Relaxed surfaces of AlBeSc7Pd39Sn8 (Imm2)

Miller indices refer to the conventional cell with roughly a = 11.4 Å, b = 14.6 Å, c = 11.4 Å. A slab's termination, or an adsorbate's site, needn't be the most stable one. Unless it was free, the lattice is the bulk crystal's, which may come from another functional.

A (010) slab (2 Al, 2 Be, 78 Pd, 14 Sc and 16 Sn atoms), relaxed in r2SCAN:
112
Lattice="11.3793 0 0 0 11.4033 0 0 0 29.6983" pbc="T T F"
Sn 2.746 0 7.547
Sn 2.777 5.702 7.619
Sn 5.868 2.986 7.681
Sn 5.868 8.417 7.681
Pd 4.271 1.432 9.126
Pd 4.271 9.971 9.126
Pd 1.367 1.487 9.231
Pd 1.367 9.916 9.231
Pd 7.177 1.363 9.254
Pd 9.968 1.438 9.314
Pd 1.319 4.221 9.253
Pd 4.276 4.299 9.286
Pd 4.276 7.104 9.286
Pd 1.319 7.183 9.253
Pd 7.177 10.041 9.254
Pd 9.968 9.965 9.314
Pd 9.857 4.342 9.533
Pd 9.857 7.061 9.533
Pd 7.118 4.384 9.632
Pd 7.118 7.019 9.632
Pd 2.849 0 11.132
Sc 11.369 0 11.144
Be 8.583 5.702 11.106
Sc 5.664 0 11.168
Pd 8.539 0 11.223
Pd 5.624 2.734 11.176
Sc 8.563 2.722 11.197
Pd 0.013 2.83 11.226
Sc 2.819 2.827 11.159
Sc 0.071 5.702 11.218
Pd 2.787 5.702 11.167
Al 5.489 5.702 11.169
Pd 0.013 8.573 11.226
Sc 2.819 8.576 11.159
Pd 5.624 8.669 11.176
Sc 8.563 8.681 11.197
Pd 7.107 4.339 12.844
Pd 7.107 7.064 12.844
Pd 4.289 4.292 13.037
Pd 4.289 7.111 13.037
Pd 1.42 1.404 13.14
Pd 9.928 4.29 13.085
Pd 9.928 7.113 13.085
Pd 1.42 10 13.14
Pd 4.229 1.405 13.175
Pd 7.111 1.42 13.166
Pd 9.972 1.419 13.188
Pd 1.408 4.253 13.173
Pd 1.408 7.15 13.173
Pd 4.229 9.998 13.175
Pd 7.111 9.984 13.166
Pd 9.972 9.985 13.188
Sn 5.706 2.905 14.79
Sn 2.873 5.702 14.802
Sn 8.448 5.702 14.759
Sn 5.706 8.498 14.79
Sn 2.758 0 14.939
Sn 8.562 0 14.896
Sn 0.017 2.797 14.909
Sn 0.017 8.606 14.909
Pd 7.098 1.449 16.526
Pd 1.421 4.282 16.532
Pd 4.282 4.283 16.51
Pd 9.918 4.296 16.523
Pd 1.421 7.121 16.532
Pd 4.282 7.12 16.51
Pd 9.918 7.107 16.523
Pd 7.098 9.955 16.526
Pd 4.238 1.412 16.614
Pd 7.109 4.298 16.558
Pd 7.109 7.105 16.558
Pd 4.238 9.992 16.614
Pd 9.979 1.41 16.661
Pd 9.979 9.994 16.661
Pd 1.417 1.362 16.854
Pd 1.417 10.041 16.854
Sc 5.76 0 18.48
Pd 8.477 0 18.532
Al 11.179 0 18.529
Pd 5.703 2.871 18.472
Sc 8.508 2.874 18.539
Sc 2.873 2.98 18.501
Pd 11.314 2.967 18.523
Pd 2.849 5.702 18.476
Sc 11.353 5.702 18.53
Sc 2.873 8.424 18.501
Pd 11.314 8.436 18.523
Pd 5.703 8.532 18.472
Sc 8.508 8.529 18.539
Be 2.893 0 18.592
Sc 5.68 5.702 18.555
Pd 8.539 5.702 18.566
Pd 1.429 1.317 20.066
Pd 1.429 10.086 20.066
Pd 4.167 1.36 20.165
Pd 4.167 10.043 20.165
Pd 9.966 1.402 20.412
Pd 7.008 1.481 20.446
Pd 1.488 4.339 20.444
Pd 4.278 4.263 20.384
Pd 1.488 7.064 20.444
Pd 4.278 7.14 20.384
Pd 7.008 9.922 20.446
Pd 9.966 10.001 20.412
Pd 7.057 4.215 20.467
Pd 7.057 7.189 20.467
Pd 9.961 4.27 20.572
Pd 9.961 7.134 20.572
Sn 0.179 2.715 22.017
Sn 0.179 8.688 22.017
Sn 8.467 0 22.079
Sn 8.436 5.702 22.151

A (110) slab (2 Al, 2 Be, 78 Pd, 14 Sc and 16 Sn atoms), relaxed in r2SCAN with the first 56 atoms held:
112
Lattice="10.8828 0 0 -4.9336 9.7002 0 0 0 30.8486" pbc="T T F"
Pd 5.348 1.726 11.935
Pd 6.867 4.165 11.902
Pd -2.574 6.589 11.933
Pd -1.082 8.997 11.935
Pd 2.544 1.784 12.013
Sc 4.04 4.224 12.013
Sn 0.071 6.621 11.97
Pd 5.511 6.623 12.013
Sc -3.88 9.055 12.013
Pd -0.266 1.822 12.091
Sn 7.976 1.773 12.056
Pd 1.22 4.257 12.091
Pd 2.706 6.717 12.125
Pd 4.213 9.101 12.093
Sc 3.965 0.876 14.177
Pd 8.265 3.241 14.245
Pd 5.501 3.363 14.19
Pd -1.07 5.678 14.177
Sc 7.003 5.729 14.245
Pd -2.403 8.132 14.248
Pd 1.225 0.908 14.336
Sn 0.048 3.283 14.281
Pd 2.715 3.341 14.342
Pd 0.369 8.162 14.278
Sn 3.039 8.235 14.312
Pd 5.694 8.193 14.323
Pd 6.679 0.91 14.403
Pd 4.186 5.81 14.352
Pd 0.436 4.754 16.445
Be 5.567 0.01 16.511
Pd -1.138 2.334 16.472
Pd 4.43 2.289 16.459
Al 7.095 2.502 16.511
Pd -2.368 4.817 16.511
Sn 3.092 4.768 16.52
Pd 5.744 4.787 16.549
Sc -0.924 7.172 16.511
Pd 1.838 7.261 16.491
Sn -4.887 9.662 16.502
Pd -2.096 9.674 16.531
Pd 8.114 0.03 16.563
Pd -3.696 7.288 16.577
Pd 5.864 1.41 18.619
Pd 0.479 1.408 18.669
Sn 3.161 1.486 18.71
Pd 1.92 3.834 18.699
Pd 3.401 6.248 18.686
Sn 6.052 6.275 18.741
Pd 4.894 8.679 18.68
Pd -0.627 8.773 18.743
Pd 8.584 1.471 18.832
Sc -0.87 3.884 18.777
Pd 7.223 3.88 18.777
Pd 0.602 6.288 18.774
Pd -2.189 6.364 18.845
Sc 2.131 8.675 18.844
Sn 5.047 3.64 7.403
Sn -2.847 8.349 7.421
Pd 0.659 1.361 7.525
Pd -1.448 5.897 7.513
Pd 3.721 5.993 7.488
Pd 5.326 8.376 7.481
Sc 8.919 1.088 7.612
Pd 6.197 1.264 7.603
Pd 7.832 3.572 7.554
Pd 1.892 3.801 7.568
Pd -0.21 8.396 7.612
Pd 2.55 8.446 7.585
Be -0.464 3.645 7.759
Al 1.117 6.186 7.779
Pd 2.355 0.194 9.611
Pd 3.848 2.671 9.602
Pd 5.384 5.065 9.639
Sn 4.969 0.288 9.706
Pd -0.15 5.078 9.748
Sn 8.035 5.154 9.679
Pd 6.852 7.497 9.674
Pd 10.449 0.238 9.782
Pd 9.204 2.729 9.785
Pd 2.6 5.145 9.842
Sc 4.048 7.535 9.777
Pd 7.635 0.337 9.866
Sc 1.12 2.628 9.878
Pd 1.243 7.61 9.87
Pd 1.942 0.514 20.885
Pd 3.386 2.936 20.914
Pd 4.886 5.34 20.911
Pd 6.391 7.772 20.9
Sc 10.001 0.562 21.008
Sn 6.038 2.928 20.951
Pd 0.585 2.977 21.009
Sc 2.072 5.41 21.024
Sn -1.83 7.838 21.017
Pd 3.584 7.823 21.024
Pd 7.184 0.587 21.107
Pd 8.664 3.052 21.132
Pd -0.724 5.45 21.126
Pd 0.781 7.883 21.123
Pd 4.857 2.02 23.127
Sc 2.078 2.064 23.133
Pd 6.369 4.449 23.108
Pd -3.052 6.866 23.148
Sc 5.078 6.905 23.134
Pd 3.574 4.493 23.197
Pd -4.331 9.347 23.173
Pd -1.548 9.33 23.159
Pd -0.696 2.07 23.316
Pd 0.825 4.539 23.32
Pd 2.288 6.922 23.321
Pd 3.803 9.39 23.309
Sn -1.887 4.507 23.374
Sn 1.09 9.359 23.375

A (011) slab (2 Al, 2 Be, 78 Pd, 14 Sc and 16 Sn atoms), relaxed in r2SCAN with the first 56 atoms held:
112
Lattice="10.8828 0 0 4.9084 9.713 0 0 0 30.8083" pbc="T T F"
Pd 3.818 0.689 11.988
Pd 2.336 3.097 11.988
Sn 4.992 3.07 11.953
Pd 7.662 3.067 12.033
Pd 6.193 5.455 12.033
Pd 11.727 5.525 11.976
Pd 10.22 7.975 11.976
Sc 1.028 0.632 12.061
Pd 9.113 0.582 12.144
Pd 10.434 3.05 12.073
Sc 8.954 5.508 12.108
Pd 4.629 7.871 12.144
Pd 7.428 7.937 12.073
Sn 12.862 7.911 12.098
Pd 5.325 1.618 14.184
Pd 3.845 4.023 14.184
Pd 2.52 1.55 14.314
Sn 7.96 1.511 14.332
Sc 11.91 3.954 14.299
Sn 4.938 6.423 14.332
Pd 10.399 6.396 14.289
Pd 13.17 6.443 14.302
Sc 8.901 8.847 14.299
Pd 11.691 8.848 14.302
Pd 10.604 1.488 14.375
Pd 9.101 3.91 14.373
Pd 7.594 6.359 14.373
Pd 6.111 8.793 14.375
Al 11.819 7.27 16.434
Pd 5.421 0.095 16.512
Sc 3.991 2.455 16.535
Pd 6.811 2.514 16.475
Pd 2.53 4.795 16.512
Pd 5.316 4.945 16.475
Sn 15.753 9.689 16.545
Pd 12.046 2.373 16.632
Sn 7.983 4.91 16.551
Pd 10.649 4.892 16.604
Pd 9.169 7.297 16.604
Pd 14.484 7.302 16.65
Pd 13.05 9.634 16.65
Pd 7.551 9.681 16.632
Pd 8.297 3.433 18.73
Pd 6.806 5.857 18.73
Pd 12.234 5.918 18.703
Pd 10.8 8.25 18.703
Be 13.347 8.21 18.741
Pd 9.698 0.918 18.767
Sc 6.941 1.048 18.819
Pd 5.487 3.375 18.795
Sn 10.938 3.419 18.789
Sc 4.066 5.722 18.819
Pd 5.193 8.242 18.767
Sn 7.985 8.22 18.789
Pd 4.177 0.894 18.879
Pd 2.682 3.325 18.879
Sn 2.042 1.256 7.449
Pd 10.19 1.294 7.533
Sn 9.788 6.02 7.474
Pd 5.751 8.511 7.533
Pd 7.445 1.095 7.571
Pd 4.701 1.257 7.645
Pd 3.242 3.628 7.645
Pd 4.336 6.151 7.571
Al 5.8 3.567 7.698
Pd 12.446 6.031 7.688
Pd 10.996 8.388 7.688
Sc 13.812 8.496 7.68
Pd 8.416 3.602 7.771
Pd 7.01 5.887 7.771
Pd 11.757 2.188 9.703
Be 7.427 4.568 9.744
Pd 7.256 9.507 9.703
Pd 6.281 2.212 9.783
Sn 12.878 4.54 9.777
Pd 4.807 4.608 9.783
Pd 10.128 4.586 9.75
Pd 8.661 6.971 9.75
Sn 9.86 9.446 9.777
Pd 15.329 9.429 9.812
Sc 9.022 2.055 9.856
Pd 14.004 6.935 9.913
Sc 5.903 7.126 9.856
Pd 12.505 9.371 9.913
Pd 11.267 1.92 20.935
Pd 6.795 9.19 20.935
Pd 9.765 4.348 20.953
Sn 10.953 6.737 20.966
Pd 13.61 6.736 21.002
Pd 8.285 6.754 20.953
Pd 12.15 9.109 21.002
Sn 3.04 1.87 21.097
Pd 8.461 1.881 21.062
Sc 6.954 4.278 21.062
Pd 5.495 6.703 21.062
Sc 14.91 9.171 21.088
Pd 5.666 1.792 21.155
Pd 4.155 4.248 21.155
Pd 11.227 5.246 23.145
Pd 9.745 7.654 23.145
Pd 3.359 0.339 23.203
Pd 0.569 0.35 23.231
Pd 1.817 2.845 23.203
Sc 9.945 2.78 23.177
Pd 8.437 5.189 23.237
Sc 6.967 7.622 23.177
Sn 6.008 0.283 23.345
Pd 8.69 0.283 23.326
Sn 2.962 5.234 23.345
Pd 4.172 7.629 23.326
Pd 7.159 2.754 23.358
Pd 5.687 5.147 23.358

A (101) slab (2 Al, 2 Be, 78 Pd, 14 Sc and 16 Sn atoms), relaxed in r2SCAN with the first 56 atoms held:
112
Lattice="10.8828 0 0 -1.0408 10.8329 0 0 0 29.1333" pbc="T T F"
Pd 5.152 2.73 11.541
Pd 7.617 5.443 11.541
Sc 10.869 0.012 11.562
Pd 2.804 0.146 11.555
Sc 7.914 2.698 11.627
Pd -0.197 2.817 11.567
Pd 2.096 5.338 11.584
Pd 9.965 8.027 11.555
Sc 1.909 8.153 11.568
Pd 4.729 8.236 11.584
Pd 7.02 10.759 11.567
Sc 4.859 5.473 11.679
Pd 0.448 9.48 13.497
Pd 6.554 1.295 13.599
Pd 1.246 1.401 13.628
Sn 3.898 1.365 13.628
Pd 9.358 1.385 13.582
Sn 0.938 4.049 13.614
Pd 3.589 3.988 13.606
Pd 6.388 4.084 13.621
Pd 9.179 4.186 13.599
Pd 0.601 6.696 13.6
Pd 3.405 6.794 13.594
Sn 8.856 6.823 13.628
Pd 6.215 6.879 13.606
Sn 5.901 9.512 13.614
Pd 8.567 9.458 13.628
Pd 3.234 9.595 13.6
Al 10.778 0.095 15.505
Pd -0.233 2.745 15.623
Pd 5.07 2.654 15.618
Sc 7.86 2.747 15.62
Pd 2.098 5.343 15.616
Sc 4.895 5.44 15.612
Pd 7.685 5.532 15.618
Sc 1.984 8.084 15.554
Pd 4.724 8.234 15.616
Pd 7.088 10.802 15.623
Pd -0.73 8.291 15.652
Pd 1.519 10.767 15.652
Pd 1.126 1.237 17.586
Pd 6.511 1.278 17.615
Sn 3.829 1.355 17.573
Sn 0.945 4.048 17.609
Pd 3.589 4 17.615
Pd 6.387 4.084 17.632
Pd 9.192 4.23 17.615
Pd 0.647 6.823 17.615
Pd 3.419 6.781 17.624
Pd 6.204 6.878 17.615
Sn 8.859 6.892 17.573
Be 0.383 9.54 17.574
Pd 3.112 9.536 17.615
Sn 5.903 9.506 17.609
Pd 8.718 9.594 17.586
Pd 9.288 1.449 17.654
Pd 8.184 0 7.522
Pd -0.258 2.686 7.522
Pd 2.309 5.488 7.549
Pd 4.6 8.01 7.549
Pd -0.745 8.212 7.516
Pd 1.596 10.789 7.516
Sc 10.872 0.01 7.715
Sc 7.986 2.632 7.657
Pd 5.381 3.1 7.745
Pd 7.271 5.181 7.745
Sc 1.925 8.139 7.721
Al 4.781 5.544 7.868
Sn 3.958 1.416 9.386
Sn 0.962 4.092 9.448
Sn 8.811 6.758 9.386
Sn 5.861 9.484 9.448
Pd 1.322 1.477 9.547
Pd 0.572 6.682 9.532
Pd 8.499 9.375 9.547
Pd 3.246 9.624 9.532
Pd 9.399 1.348 9.594
Pd 6.606 1.353 9.552
Pd 3.648 4.051 9.632
Be 6.386 4.086 9.602
Pd 9.127 4.127 9.552
Pd 6.158 6.814 9.632
Pd 0.432 9.495 9.618
Pd 3.371 6.825 9.662
Pd 2.662 0.022 19.572
Pd 5.011 2.597 19.609
Sc 7.854 2.752 19.634
Pd -0.185 2.852 19.643
Pd 2.058 5.319 19.626
Sc 4.899 5.436 19.642
Pd 7.737 5.596 19.609
Pd 10.075 8.181 19.572
Pd 4.744 8.275 19.626
Pd 6.985 10.745 19.643
Sc 1.962 8.105 19.687
Sc 10.786 0.088 19.764
Pd 6.38 4.091 21.49
Pd 3.43 6.771 21.534
Pd 6.493 1.259 21.561
Pd 9.305 1.434 21.567
Pd 1.281 1.496 21.608
Pd 3.548 3.947 21.566
Pd 9.21 4.25 21.561
Pd 0.585 6.695 21.561
Pd 6.252 6.924 21.566
Pd 8.475 9.415 21.608
Pd 0.419 9.507 21.609
Pd 3.233 9.611 21.561
Sn 3.879 1.348 21.717
Sn 8.871 6.843 21.717
Sn 0.937 4.099 21.787
Sn 5.851 9.508 21.787
